Relaxed structures from a DFT study of a neutral Al atom on Si's site in clean Si(001)-2×1

They can include metastable forms and reference structures, such as a clean host or a free molecule. Learned potentials proposed many of the starting structures, and made any amorphous part.

A slab (AlH32Si223), relaxed in r2SCAN+rVV10 with the first 64 atoms held:
256
Lattice="15.3748 0 0 0 15.3748 0 0 0 32.5" pbc="T T F"
H 1.133 1.922 6
H 2.711 1.922 6
H 4.977 1.922 6
H 6.554 1.922 6
H 8.82 1.922 6
H 10.398 1.922 6
H 12.664 1.922 6
H 14.242 1.922 6
H 1.133 5.766 6
H 2.711 5.766 6
H 4.977 5.766 6
H 6.554 5.766 6
H 8.82 5.766 6
H 10.398 5.766 6
H 12.664 5.766 6
H 14.242 5.766 6
H 1.133 9.609 6
H 2.711 9.609 6
H 4.977 9.609 6
H 6.554 9.609 6
H 8.82 9.609 6
H 10.398 9.609 6
H 12.664 9.609 6
H 14.242 9.609 6
H 1.133 13.453 6
H 2.711 13.453 6
H 4.977 13.453 6
H 6.554 13.453 6
H 8.82 13.453 6
H 10.398 13.453 6
H 12.664 13.453 6
H 14.242 13.453 6
Si 0 1.922 6.968
Si 3.844 1.922 6.968
Si 7.687 1.922 6.968
Si 11.531 1.922 6.968
Si 0 5.766 6.968
Si 3.844 5.766 6.968
Si 7.687 5.766 6.968
Si 11.531 5.766 6.968
Si 0 9.609 6.968
Si 3.844 9.609 6.968
Si 7.687 9.609 6.968
Si 11.531 9.609 6.968
Si 0 13.453 6.968
Si 3.844 13.453 6.968
Si 7.687 13.453 6.968
Si 11.531 13.453 6.968
Si 0 0 8.327
Si 3.844 0 8.327
Si 7.687 0 8.327
Si 11.531 0 8.327
Si 0 3.844 8.327
Si 3.844 3.844 8.327
Si 7.687 3.844 8.327
Si 11.531 3.844 8.327
Si 0 7.687 8.327
Si 3.844 7.687 8.327
Si 7.687 7.687 8.327
Si 11.531 7.687 8.327
Si 0 11.531 8.327
Si 3.844 11.531 8.327
Si 7.687 11.531 8.327
Si 11.531 11.531 8.327
Si 1.922 0.001 9.682
Si 5.765 0.002 9.69
Si 13.453 0 9.69
Si 1.923 3.847 9.683
Si 5.76 3.842 9.682
Si 9.617 3.837 9.673
Si 13.453 3.846 9.69
Si 1.922 7.688 9.683
Si 5.766 7.689 9.693
Si 9.608 7.686 9.686
Si 13.452 7.687 9.691
Si 1.922 11.53 9.682
Si 5.758 11.538 9.68
Si 9.615 11.534 9.675
Si 13.452 11.529 9.69
Si 9.61 15.373 9.683
Si 1.924 1.924 11.039
Si 9.609 1.921 11.04
Si 9.608 5.749 11.029
Si 1.926 5.767 11.043
Si 5.77 5.754 11.044
Si 1.923 9.61 11.042
Si 5.767 9.626 11.042
Si 9.605 9.62 11.032
Si 1.923 13.453 11.039
Si 9.608 13.451 11.041
Si 5.768 1.924 11.054
Si 13.454 1.922 11.052
Si 13.45 5.766 11.056
Si 13.448 9.608 11.057
Si 5.768 13.454 11.053
Si 13.453 13.452 11.052
Si 0.009 1.923 12.405
Si 3.838 1.926 12.406
Si 7.697 1.912 12.411
Si 11.524 1.923 12.406
Si 7.697 5.72 12.373
Si 0.009 5.768 12.406
Si 3.843 5.773 12.407
Si 11.517 5.771 12.407
Si 0.007 9.608 12.406
Si 3.84 9.607 12.406
Si 11.515 9.603 12.409
Si 7.689 9.655 12.374
Si 0.008 13.452 12.405
Si 3.837 13.454 12.406
Si 7.695 13.463 12.411
Si 11.523 13.451 12.406
Si 0.019 0 13.764
Si 3.837 0.003 13.765
Si 7.706 0 13.768
Si 11.524 0 13.765
Si 0.011 3.845 13.766
Si 3.831 3.85 13.765
Si 7.7 3.834 13.754
Si 11.515 3.847 13.765
Si 0.018 7.688 13.769
Si 3.821 7.691 13.78
Al 7.716 7.686 13.777
Si 11.535 7.687 13.784
Si 0.009 11.53 13.766
Si 3.83 11.531 13.764
Si 7.697 11.54 13.755
Si 11.513 11.528 13.765
Si 5.772 0.003 15.101
Si 13.46 0.001 15.098
Si 13.449 3.845 15.098
Si 5.767 3.853 15.096
Si 1.916 7.69 15.15
Si 5.721 7.694 15.131
Si 13.469 7.687 15.097
Si 5.764 11.528 15.098
Si 13.447 11.53 15.098
Si 1.929 0.002 15.151
Si 9.617 0 15.154
Si 1.921 3.847 15.15
Si 9.605 3.85 15.151
Si 9.668 7.685 15.199
Si 1.919 11.532 15.15
Si 9.603 11.523 15.151
Si 5.768 1.929 16.444
Si 13.456 1.923 16.447
Si 13.456 5.766 16.45
Si 13.455 9.609 16.449
Si 5.767 13.451 16.444
Si 13.455 13.453 16.446
Si 1.925 1.925 16.521
Si 9.614 1.926 16.519
Si 1.926 5.768 16.524
Si 5.755 5.771 16.456
Si 9.637 5.764 16.54
Si 1.925 9.611 16.524
Si 5.751 9.611 16.46
Si 9.633 9.609 16.538
Si 9.614 13.448 16.519
Si 1.924 13.454 16.521
Si 3.885 1.924 17.844
Si 7.652 1.927 17.84
Si 11.574 1.922 17.845
Si 15.339 1.924 17.844
Si 7.654 5.77 17.834
Si 15.34 5.764 17.844
Si 7.653 9.609 17.835
Si 15.338 9.614 17.844
Si 3.884 13.454 17.844
Si 7.652 13.452 17.84
Si 11.573 13.454 17.845
Si 15.338 13.456 17.843
Si 11.584 5.749 17.862
Si 3.881 5.757 17.855
Si 3.877 9.624 17.859
Si 11.581 9.623 17.861
Si 3.879 0.002 19.201
Si 7.606 0.001 19.194
Si 11.569 0.001 19.204
Si 15.292 0.002 19.202
Si 3.927 3.839 19.211
Si 11.63 3.834 19.217
Si 15.345 3.843 19.206
Si 7.66 3.851 19.197
Si 3.882 7.69 19.202
Si 7.609 7.69 19.197
Si 11.57 7.687 19.203
Si 15.293 7.688 19.199
Si 3.925 11.541 19.214
Si 7.659 11.528 19.198
Si 11.629 11.541 19.215
Si 15.345 11.535 19.205
Si 1.892 0.001 20.439
Si 9.579 0.002 20.434
Si 1.954 3.841 20.445
Si 9.645 3.845 20.438
Si 1.893 7.689 20.436
Si 9.582 7.688 20.436
Si 1.952 11.54 20.447
Si 9.645 11.532 20.437
Si 5.739 0.001 20.672
Si 13.427 0.002 20.682
Si 5.804 3.849 20.675
Si 13.495 3.836 20.69
Si 5.741 7.69 20.674
Si 13.426 7.687 20.678
Si 5.803 11.531 20.676
Si 13.494 11.541 20.688
Si 1.923 1.919 21.777
Si 9.611 1.923 21.768
Si 1.925 5.768 21.77
Si 9.615 5.767 21.771
Si 1.924 9.611 21.77
Si 9.616 9.61 21.769
Si 1.922 13.46 21.78
Si 9.611 13.455 21.769
Si 5.773 1.924 22.072
Si 13.46 1.918 22.095
Si 5.773 5.771 22.078
Si 13.458 5.764 22.082
Si 5.772 9.609 22.081
Si 13.458 9.611 22.078
Si 5.773 13.453 22.075
Si 13.461 13.461 22.091
Si 0.12 1.816 23.334
Si 7.8 1.817 23.315
Si 3.745 2.03 23.313
Si 11.418 2.027 23.32
Si 3.739 5.667 23.316
Si 11.425 5.656 23.32
Si 0.115 5.871 23.32
Si 7.804 5.879 23.319
Si 0.113 9.506 23.317
Si 7.807 9.503 23.319
Si 3.736 9.713 23.317
Si 11.427 9.717 23.316
Si 3.743 13.346 23.317
Si 11.421 13.351 23.318
Si 0.116 13.567 23.335
Si 7.801 13.56 23.318
Si 2.874 0.002 24.056
Si 10.529 0.001 24.053
Si 1.009 3.847 24.055
Si 8.675 3.847 24.054
Si 2.842 7.689 24.053
Si 10.553 7.688 24.056
Si 0.997 11.534 24.056
Si 8.687 11.533 24.052
Si 0.657 0.004 24.785
Si 8.309 0.002 24.774
Si 3.231 3.847 24.767
Si 10.895 3.843 24.774
Si 0.621 7.69 24.774
Si 8.333 7.691 24.776
Si 3.218 11.531 24.768
Si 10.908 11.533 24.771
